Relaxed surfaces of ZnB2Se4 (I-4)

Miller indices refer to the conventional cell with roughly a = 5.3 Å, c = 9.4 Å. A slab's termination, or an adsorbate's site, needn't be the most stable one. Unless it was free, the lattice is the bulk crystal's, which may come from another functional.

A (100) slab (8 B, 16 Se and 4 Zn atoms), relaxed in r2SCAN:
28
Lattice="5.2979 0 0 0 9.3302 0 0 0 24.7049" pbc="T T F"
Se 3.617 1.173 6.859
Se 1.342 3.52 7.35
B 2.69 2.245 8.24
Zn 5.029 0.371 8.512
B 0.284 4.278 8.824
Se 3.978 3.482 9.501
Se 1.075 5.953 9.601
Se 1.589 1.226 9.748
Se 3.896 8.033 9.93
B 2.622 9.284 11.006
Zn 2.662 4.753 11.085
B 5.295 6.998 11.068
Se 3.728 1.274 12.211
Se 1.407 8.07 12.157
Se 1.242 3.405 12.548
Se 4.219 5.939 12.494
Zn 5.285 0.088 13.619
B 2.652 2.333 13.637
B 0.027 4.619 13.699
Se 4.05 3.368 14.775
Se 1.06 5.891 14.956
Se 1.574 1.288 15.104
Se 3.969 8.147 15.203
B 2.365 8.943 15.881
Zn 2.918 5.037 16.193
B 5.257 6.91 16.464
Se 1.307 8.185 17.355
Se 4.33 5.838 17.846
